Relaxed point defects in ZrAg3 (I4/mmm)

Each is one defect in a periodic cell, named by the atoms that it adds and removes. Nearby atoms may have rearranged, and its site needn't be the most stable one. Unless it was free, the lattice is the bulk crystal's, which may come from another functional.

One Zr vacancy (Ag36Zr11), relaxed in r2SCAN:
47
Lattice="4.3937 -4.3937 7.6093 -4.3937 4.3937 7.6093 -13.181 0 0" pbc="T T T"
Ag -11.109 -0.026 1.773
Ag -2.072 0.026 1.773
Ag -6.591 0 1.96
Zr 2.197 -2.197 3.805
Ag -8.813 -0.029 3.812
Ag -4.368 0.029 3.812
Ag 0 0 3.833
Zr -2.197 2.197 3.805
Zr -6.626 -2.235 3.877
Zr -6.555 2.235 3.877
Ag -4.346 -2.198 5.671
Ag -0.014 -2.214 5.698
Ag -10.972 0.019 5.702
Ag -6.591 0 5.698
Ag -2.209 -0.019 5.702
Ag -13.167 2.214 5.698
Ag -8.835 2.198 5.671
Ag -8.805 -2.322 5.843
Ag -4.376 2.322 5.843
Zr -4.383 -4.378 7.609
Ag -6.524 -2.163 7.609
Ag -2.187 -2.22 7.609
Ag -11.054 -2.124 7.609
Zr -8.774 0.019 7.609
Zr -4.407 -0.019 7.609
Zr 0 0 7.609
Ag -2.127 2.124 7.609
Ag -10.994 2.22 7.609
Ag -6.658 2.163 7.609
Zr -8.798 4.378 7.609
Ag -8.805 -2.322 9.376
Ag -4.376 2.322 9.376
Ag -4.346 -2.198 9.548
Ag -0.014 -2.214 9.521
Ag -10.972 0.019 9.517
Ag -6.591 0 9.52
Ag -2.209 -0.019 9.517
Ag -13.167 2.214 9.521
Ag -8.835 2.198 9.548
Zr -6.626 -2.235 11.341
Zr -6.555 2.235 11.341
Ag -8.813 -0.029 11.407
Ag -4.368 0.029 11.407
Ag 0 0 11.386
Ag -6.591 0 13.258
Ag -11.109 -0.026 13.446
Ag -2.072 0.026 13.446

One Ag vacancy (Ag35Zr12), relaxed in r2SCAN:
47
Lattice="4.3937 -4.3937 7.6093 -4.3937 4.3937 7.6093 -13.181 0 0" pbc="T T T"
Ag -10.888 -0.154 1.874
Ag -2.474 -0.027 1.862
Ag -6.515 0.076 1.918
Ag -0.028 0.004 3.519
Ag -8.792 -0.01 3.746
Zr -6.608 -2.163 3.836
Ag -4.462 0.055 4.032
Zr -6.591 2.197 4.041
Ag -4.407 -2.358 5.635
Ag 0.013 -2.036 5.635
Ag -2.066 0.104 5.552
Ag -13.181 2.197 5.589
Ag -11 0.012 5.717
Ag -8.787 -2.197 5.802
Ag -6.795 -0.084 5.813
Ag -8.939 1.966 5.752
Ag -4.242 2.427 5.752
Zr -4.335 -0.004 7.333
Ag -2.197 -2.197 7.459
Ag -6.591 2.197 7.546
Zr -0.067 0.03 7.634
Ag -15.317 2.15 7.594
Ag -11.045 2.244 7.594
Zr -13.114 4.364 7.634
Ag -6.513 -2.271 7.712
Ag 2.119 -2.123 7.712
Zr -8.835 -4.144 7.994
Zr -8.74 -0.25 7.994
Ag -4.33 2.056 9.446
Ag -8.851 2.338 9.446
Ag -0.13 -2.26 9.517
Ag -4.264 -2.133 9.517
Ag -2.272 -0.076 9.527
Ag -6.314 0.027 9.472
Ag -11.08 0.154 9.483
Ag -13.181 2.197 9.531
Zr -6.745 -2.248 11.115
Zr -10.83 -2.145 11.115
Ag -8.76 -0.004 11.128
Zr -6.591 2.197 11.349
Ag -13.177 0.01 11.355
Zr -2.18 2.163 11.446
Ag -4.325 -0.055 11.641
Ag -6.722 -0.104 13.161
Ag -10.968 -0.012 13.327
Ag -1.993 0.084 13.423
Zr -4.452 0.004 14.942
